Relaxed structures: RbTlC2O6

One point defect at a time was put into RbTlC2O6: Rb vacancy; Tl vacancy; He interstitial. The perfect cell has 40 atoms. Its lattice was held, and the atoms relaxed.

RbTlC2O6 (R-3), relaxed in r2SCAN (our DFT code):
{"group": "R-3", "cell": {"a": 5.05, "c": 20.145}, "sites": [["C", "6c", 0, 0, 0.2285], ["O", "18f", 0.0131, 0.261, 0.2303], ["Rb", "3a", 0, 0, 0], ["Tl", "3b", 0, 0, 0.5]]}

RbTlC2O6 (R-3), relaxed in LDA (SIESTA):
{"group": "R-3", "cell": {"a": 4.98, "c": 19.519}, "sites": [["C", "6c", 0, 0, 0.2289], ["O", "18f", 0.0051, 0.7424, 0.7695], ["Rb", "3a", 0, 0, 0], ["Tl", "3b", 0, 0, 0.5]]}

A neutral Rb vacancy in RbTlC2O6 (R-3), 40-atom cell, spin-polarized, relaxed in r2SCAN (our DFT code):
{"group": "R-3", "cell": {"a": 10.099, "c": 20.145}, "sites": [["C", "6c", 0, 0, 0.2308], ["C", "18f", 0, 0.5015, 0.2266], ["O", "18f", 0.0015, 0.372, 0.7729], ["O", "18f", 0.0105, 0.8784, 0.7673], ["O", "18f", 0.0407, 0.8318, 0.1073], ["O", "18f", 0.0431, 0.2031, 0.5641], ["Rb", "9e", 0, 0.5, 0], ["Tl", "3b", 0, 0, 0.5], ["Tl", "9d", 0, 0.5, 0.5]]}

A neutral Rb vacancy in RbTlC2O6 (R-3), 40-atom cell, spin-polarized, relaxed in PBEsol (our DFT code):
{"group": "R-3", "cell": {"a": 10.117, "c": 19.991}, "sites": [["C", "6c", 0, 0, 0.2312], ["C", "18f", 0.0003, 0.4989, 0.7734], ["O", "18f", 0.0011, 0.3718, 0.7723], ["O", "18f", 0.0089, 0.8774, 0.7668], ["O", "18f", 0.0407, 0.8329, 0.1075], ["O", "18f", 0.0423, 0.2038, 0.5643], ["Rb", "9e", 0, 0.5, 0], ["Tl", "3b", 0, 0, 0.5], ["Tl", "9d", 0, 0.5, 0.5]]}

A neutral Tl vacancy in RbTlC2O6 (R-3), 40-atom cell, spin-polarized, relaxed in r2SCAN (our DFT code):
{"group": "R-3", "cell": {"a": 10.099, "c": 20.145}, "sites": [["C", "6c", 0, 0, 0.2699], ["C", "18f", 0.0104, 0.5022, 0.2677], ["O", "18f", 0.0088, 0.8774, 0.2682], ["O", "18f", 0.018, 0.3779, 0.2659], ["O", "18f", 0.0357, 0.8394, 0.6072], ["O", "18f", 0.0561, 0.2189, 0.074], ["Rb", "3b", 0, 0, 0.5], ["Rb", "9d", 0, 0.5, 0.5], ["Tl", "9e", 0, 0.5, 0]]}

A neutral Tl vacancy in RbTlC2O6 (R-3), 40-atom cell, spin-polarized, relaxed in PBEsol (our DFT code):
{"group": "R-3", "cell": {"a": 10.117, "c": 19.991}, "sites": [["C", "6c", 0, 0, 0.2693], ["C", "18f", 0.0122, 0.5026, 0.2667], ["O", "18f", 0.0075, 0.8766, 0.2675], ["O", "18f", 0.0187, 0.3771, 0.2655], ["O", "18f", 0.0362, 0.8423, 0.6078], ["O", "18f", 0.0582, 0.2214, 0.0772], ["Rb", "3b", 0, 0, 0.5], ["Rb", "9d", 0, 0.5, 0.5], ["Tl", "9e", 0, 0.5, 0]]}

A neutral Tl vacancy in RbTlC2O6 (R-3), 40-atom cell, spin-polarized, relaxed in LDA (SIESTA):
{"group": "R-3", "cell": {"a": 9.959, "c": 19.519}, "sites": [["C", "6c", 0, 0, 0.2691], ["C", "18f", 0.0053, 0.5011, 0.269], ["O", "18f", 0.0009, 0.8705, 0.2674], ["O", "18f", 0.0078, 0.3712, 0.266], ["O", "18f", 0.0374, 0.8434, 0.6068], ["O", "18f", 0.0458, 0.2128, 0.0703], ["Rb", "3b", 0, 0, 0.5], ["Rb", "9d", 0, 0.5, 0.5], ["Tl", "9e", 0, 0.5, 0]]}

A neutral He interstitial in RbTlC2O6 (R-3), 40-atom cell, relaxed in r2SCAN (our DFT code):
{"group": "R3", "cell": {"a": 10.099, "c": 20.145}, "sites": [["C", "3a", 0, 0, 0.2744], ["C", "3a", 0, 0, 0.7294], ["C", "9b", 0.0008, 0.4969, 0.7277], ["C", "9b", 0.0018, 0.4983, 0.2706], ["He", "3a", 0, 0, 0.1526], ["O", "9b", 0.0013, 0.8734, 0.2726], ["O", "9b", 0.0108, 0.3757, 0.2683], ["O", "9b", 0.0371, 0.8285, 0.6041], ["O", "9b", 0.0376, 0.2033, 0.0598], ["O", "9b", 0.0449, 0.7078, 0.0633], ["O", "9b", 0.1317, 0.0092, 0.7312], ["O", "9b", 0.1574, 0.4571, 0.065], ["O", "9b", 0.1769, 0.7141, 0.6006], ["Rb", "3a", 0, 0, 0.5007], ["Rb", "9b", 0.0026, 0.5015, 0.4998], ["Tl", "3a", 0, 0, 0.998], ["Tl", "9b", 0.0001, 0.5021, 0.0006]]}

A neutral He interstitial in RbTlC2O6 (R-3), 40-atom cell, relaxed in PBEsol (our DFT code):
{"group": "R3", "cell": {"a": 10.117, "c": 19.991}, "sites": [["C", "3a", 0, 0, 0.2296], ["C", "3a", 0, 0, 0.7744], ["C", "9b", 0.0009, 0.4971, 0.2279], ["C", "9b", 0.0019, 0.4984, 0.7704], ["He", "3a", 0, 0, 0.6524], ["O", "9b", 0.0001, 0.8726, 0.7725], ["O", "9b", 0.0091, 0.3748, 0.768], ["O", "9b", 0.0369, 0.2037, 0.56], ["O", "9b", 0.0375, 0.8301, 0.1039], ["O", "9b", 0.0439, 0.7081, 0.5636], ["O", "9b", 0.1311, 0.0076, 0.2315], ["O", "9b", 0.1588, 0.4578, 0.5652], ["O", "9b", 0.175, 0.7129, 0.1003], ["Rb", "3a", 0, 0, 0.0006], ["Rb", "9b", 0.0026, 0.5015, 0.9998], ["Tl", "3a", 0, 0, 0.4978], ["Tl", "9b", 0.0001, 0.502, 0.5006]]}
